Relaxed point defects in ZrHf2Ge3 (Pnma)

Each is one defect in a periodic cell, named by the atoms that it adds and removes. Nearby atoms may have rearranged, and its site needn't be the most stable one. Unless it was free, the lattice is the bulk crystal's, which may come from another functional.

One Hf vacancy (Ge48Hf31Zr16), relaxed in r2SCAN:
95
Lattice="7.0125 0 10.7134 -7.0125 -11.7376 0 -14.0251 -23.4752 -21.4267" pbc="T T T"
Ge -17.987 -30.205 -20.635
Hf -16.273 -28.367 -19.474
Hf -18.79 -34.222 -18.033
Ge -13.69 -24.439 -17.914
Ge -17.2 -32.275 -16.902
Hf -15.273 -30.318 -16.787
Zr -15.273 -26.412 -16.787
Hf -12.781 -24.455 -15.351
Ge -10.856 -22.504 -15.228
Ge -10.855 -18.566 -15.238
Ge -14.344 -30.269 -14.21
Ge -14.34 -26.448 -14.201
Zr -9.26 -20.529 -14.103
Hf -9.267 -16.63 -14.114
Zr -11.76 -26.412 -12.694
Hf -11.764 -22.52 -12.671
Ge -13.692 -32.27 -12.551
Ge -13.688 -24.455 -12.54
Ge -13.609 -28.388 -12.322
Ge -10.177 -24.464 -11.516
Ge -10.193 -20.549 -11.542
Hf -8.262 -22.495 -11.43
Hf -8.289 -18.587 -11.435
Zr -8.285 -14.674 -11.429
Zr -12.769 -32.268 -9.99
Hf -12.769 -24.461 -9.986
Ge -10.948 -26.495 -9.93
Ge -10.849 -22.508 -9.871
Ge -10.852 -18.575 -9.878
Ge -7.356 -22.51 -8.871
Ge -7.254 -18.473 -8.93
Ge -7.26 -14.756 -8.909
Hf -9.272 -24.459 -8.76
Zr -9.262 -20.529 -8.744
Hf -9.29 -16.63 -8.746
Hf -11.765 -30.331 -7.325
Zr -11.764 -26.402 -7.33
Hf -11.778 -22.516 -7.32
Ge -6.713 -20.518 -7.228
Ge -6.671 -16.643 -7.219
Ge -6.708 -12.725 -7.22
Ge -10.179 -28.38 -6.214
Ge -10.183 -24.445 -6.199
Ge -10.193 -20.549 -6.182
Hf -8.261 -22.502 -6.071
Hf -8.269 -18.572 -6.073
Zr -8.269 -14.683 -6.073
Zr -5.769 -20.54 -4.654
Hf -5.77 -12.713 -4.655
Hf -5.774 -16.631 -4.644
Ge -3.838 -14.677 -4.535
Ge -3.843 -10.78 -4.515
Ge -3.836 -6.832 -4.525
Ge -7.346 -22.516 -3.513
Ge -7.35 -18.577 -3.517
Ge -7.346 -14.666 -3.51
Hf -2.246 -12.725 -3.39
Zr -2.262 -8.808 -3.381
Hf -2.249 -4.894 -3.392
Hf -4.749 -18.588 -1.968
Zr -4.749 -14.666 -1.97
Hf -4.75 -10.745 -1.956
Ge -6.674 -20.547 -1.853
Ge -6.658 -16.641 -1.848
Ge -6.67 -12.698 -1.845
Ge -3.172 -16.642 -0.842
Ge -3.173 -12.697 -0.836
Ge -3.166 -8.78 -0.793
Hf -1.248 -10.769 -0.717
Hf -1.228 -6.842 -0.721
Zr -1.231 -2.938 -0.719
Zr -5.763 -20.538 0.713
Hf -5.764 -16.63 0.715
Hf -5.763 -12.711 0.714
Ge -3.836 -14.666 0.827
Ge -3.835 -10.771 0.843
Ge -0.344 -10.768 1.841
Ge -0.343 -6.835 1.834
Ge -0.336 -2.931 1.844
Hf -2.252 -12.721 1.97
Zr -2.262 -8.79 1.956
Hf -4.751 -18.583 3.394
Zr -4.753 -14.67 3.393
Ge 0.33 -8.803 3.502
Ge 0.336 -4.905 3.503
Ge -3.175 -16.64 4.518
Ge -3.176 -12.695 4.525
Hf -1.248 -10.759 4.643
Zr 1.245 -8.799 6.073
Hf 1.245 -4.893 6.06
Ge 3.181 -2.937 6.182
Ge -0.334 -10.767 7.2
Hf 4.751 -0.971 7.332
Hf 2.268 -6.85 8.732
Ge 3.847 -4.906 9.865

One Zr vacancy (Ge48Hf32Zr15), relaxed in r2SCAN:
95
Lattice="7.0125 0 10.7134 -7.0125 -11.7376 0 -14.0251 -23.4752 -21.4267" pbc="T T T"
Ge -17.991 -30.414 -20.635
Hf -16.291 -28.384 -19.475
Hf -18.778 -34.245 -18.043
Ge -13.72 -24.418 -17.934
Ge -17.196 -32.278 -16.914
Hf -15.273 -30.322 -16.787
Zr -15.273 -26.414 -16.784
Hf -12.783 -24.45 -15.369
Ge -10.855 -22.505 -15.239
Ge -10.855 -18.577 -15.239
Ge -14.344 -30.346 -14.208
Ge -14.354 -26.415 -14.22
Zr -9.264 -20.541 -14.111
Hf -9.258 -16.643 -14.105
Zr -11.763 -26.427 -12.671
Hf -11.761 -22.505 -12.682
Ge -13.683 -24.445 -12.559
Ge -13.687 -28.389 -12.541
Ge -13.602 -32.278 -12.297
Ge -10.185 -24.446 -11.551
Ge -10.19 -20.541 -11.547
Hf -8.284 -22.499 -11.433
Hf -8.284 -18.583 -11.433
Zr -8.262 -14.678 -11.428
Hf -12.768 -28.375 -9.988
Hf -12.776 -24.448 -10
Ge -10.842 -26.406 -9.878
Ge -10.85 -22.514 -9.878
Ge -10.85 -18.567 -9.878
Ge -7.248 -22.41 -8.932
Ge -7.248 -18.672 -8.932
Ge -7.353 -14.667 -8.863
Hf -9.256 -24.435 -8.746
Zr -9.291 -20.541 -8.745
Hf -9.256 -16.647 -8.746
Hf -11.765 -30.312 -7.329
Zr -11.777 -26.425 -7.321
Hf -11.762 -22.501 -7.319
Ge -6.674 -20.541 -7.235
Ge -6.708 -16.664 -7.221
Ge -6.677 -12.701 -7.203
Ge -10.183 -28.385 -6.199
Ge -10.186 -24.448 -6.189
Ge -10.193 -20.541 -6.186
Hf -8.268 -22.487 -6.078
Hf -8.268 -18.594 -6.078
Zr -8.261 -14.667 -6.071
Hf -5.77 -16.632 -4.656
Zr -5.775 -20.541 -4.647
Hf -5.769 -12.708 -4.64
Ge -3.839 -14.679 -4.523
Ge -3.837 -10.771 -4.522
Ge -3.837 -6.836 -4.522
Ge -7.352 -22.516 -3.519
Ge -7.352 -18.566 -3.519
Ge -7.342 -14.667 -3.506
Hf -2.264 -12.718 -3.38
Zr -2.25 -8.803 -3.387
Hf -2.264 -4.889 -3.38
Hf -4.749 -18.576 -1.969
Zr -4.75 -14.654 -1.958
Hf -4.747 -10.763 -1.976
Ge -6.663 -20.541 -1.856
Ge -6.671 -16.637 -1.845
Ge -6.675 -12.693 -1.828
Ge -3.173 -16.635 -0.838
Ge -3.163 -12.678 -0.8
Ge -3.172 -8.803 -0.834
Hf -1.232 -10.757 -0.72
Hf -1.232 -6.849 -0.72
Zr -1.249 -2.928 -0.715
Zr -5.762 -20.541 0.716
Hf -5.763 -16.633 0.714
Hf -5.755 -12.707 0.726
Ge -3.829 -14.675 0.835
Ge -3.965 -10.667 0.792
Ge -0.343 -10.774 1.835
Ge -0.343 -6.833 1.835
Ge -0.34 -2.939 1.85
Hf -2.266 -12.698 1.952
Zr -2.249 -8.803 1.96
Hf -4.75 -18.581 3.394
Zr -4.764 -14.657 3.392
Ge 0.334 -8.803 3.499
Ge 0.336 -4.905 3.51
Ge -3.174 -16.634 4.524
Ge -3.17 -12.697 4.514
Hf -1.248 -10.76 4.64
Zr 1.245 -8.803 6.069
Hf 1.244 -4.898 6.074
Ge 3.173 -2.927 6.19
Ge -0.319 -10.735 7.219
Hf 4.767 -0.964 7.321
Hf 2.265 -6.843 8.738
Ge 3.849 -4.928 9.913

One Ge vacancy (Ge47Hf32Zr16), relaxed in r2SCAN:
95
Lattice="7.0125 0 10.7134 -7.0125 -11.7376 0 -14.0251 -23.4752 -21.4267" pbc="T T T"
Ge -17.886 -30.317 -20.576
Hf -16.316 -28.368 -19.461
Hf -18.783 -34.254 -18.027
Ge -13.693 -24.459 -17.907
Ge -17.22 -32.265 -16.916
Hf -15.291 -30.306 -16.781
Zr -15.289 -26.423 -16.781
Hf -12.769 -24.455 -15.355
Ge -10.854 -22.511 -15.244
Ge -10.858 -18.567 -15.221
Ge -14.361 -30.311 -14.223
Ge -14.356 -26.408 -14.216
Zr -9.273 -20.542 -14.113
Hf -9.268 -16.63 -14.112
Zr -11.762 -26.409 -12.687
Hf -11.766 -22.497 -12.68
Ge -13.695 -32.278 -12.568
Ge -13.696 -28.379 -12.562
Ge -13.689 -24.439 -12.558
Ge -10.189 -24.435 -11.549
Ge -10.188 -20.534 -11.548
Hf -8.262 -22.493 -11.426
Hf -8.243 -18.59 -11.385
Zr -8.249 -14.663 -11.397
Zr -12.791 -32.275 -10
Hf -12.775 -28.365 -10.029
Hf -12.793 -24.456 -9.997
Ge -10.865 -26.4 -9.875
Ge -10.858 -22.503 -9.868
Ge -10.86 -18.575 -9.876
Ge -7.349 -22.515 -8.866
Hf -9.275 -24.451 -8.751
Zr -9.247 -20.521 -8.766
Hf -9.293 -16.629 -8.795
Ge -7.292 -14.781 -8.753
Ge -7.289 -18.453 -8.746
Hf -11.772 -22.486 -7.313
Hf -4.809 -18.556 -7.293
Zr -4.791 -14.692 -7.302
Ge -6.69 -20.552 -7.231
Ge -6.685 -12.704 -7.22
Ge -10.236 -28.379 -6.2
Ge -10.2 -24.453 -6.21
Ge -10.153 -20.509 -6.195
Hf -8.27 -22.511 -6.077
Hf -8.195 -18.566 -6.076
Zr -8.214 -14.69 -6.074
Zr -5.766 -20.535 -4.655
Hf -5.782 -16.632 -4.669
Hf -5.764 -12.721 -4.655
Ge -3.84 -14.676 -4.52
Ge -3.842 -10.771 -4.53
Ge -3.825 -6.818 -4.542
Ge -7.346 -22.51 -3.52
Ge -7.341 -18.575 -3.5
Ge -7.338 -14.668 -3.497
Hf -2.261 -12.712 -3.401
Zr -2.26 -8.802 -3.398
Hf -2.245 -4.893 -3.395
Hf -4.763 -18.575 -1.962
Zr -4.762 -14.678 -1.965
Hf -4.754 -10.764 -1.966
Ge -6.688 -20.541 -1.85
Ge -6.686 -16.64 -1.842
Ge -6.682 -12.702 -1.843
Ge -3.161 -16.643 -0.845
Ge -3.172 -12.707 -0.843
Ge -3.181 -8.807 -0.826
Hf -1.249 -10.768 -0.712
Hf -1.255 -6.844 -0.71
Zr -1.256 -2.933 -0.71
Zr -5.769 -20.538 0.716
Hf -5.766 -16.632 0.711
Hf -5.769 -12.715 0.717
Ge -3.845 -14.668 0.827
Ge -3.845 -10.779 0.845
Ge -0.335 -10.768 1.848
Ge -0.346 -6.827 1.846
Hf -2.232 -12.733 1.947
Ge -0.34 -2.941 1.854
Zr -2.263 -8.803 1.964
Hf -4.76 -18.569 3.394
Zr -4.758 -14.688 3.392
Ge 0.326 -8.787 3.512
Ge 0.328 -4.905 3.524
Ge -3.087 -16.647 4.462
Ge -3.14 -12.734 4.511
Hf -1.258 -10.755 4.635
Zr 1.256 -8.797 6.07
Hf 1.246 -4.894 6.073
Ge 3.191 -2.95 6.164
Ge -0.333 -10.774 7.192
Hf 4.752 -0.976 7.314
Hf 2.264 -6.845 8.741
Ge 3.836 -4.904 9.88
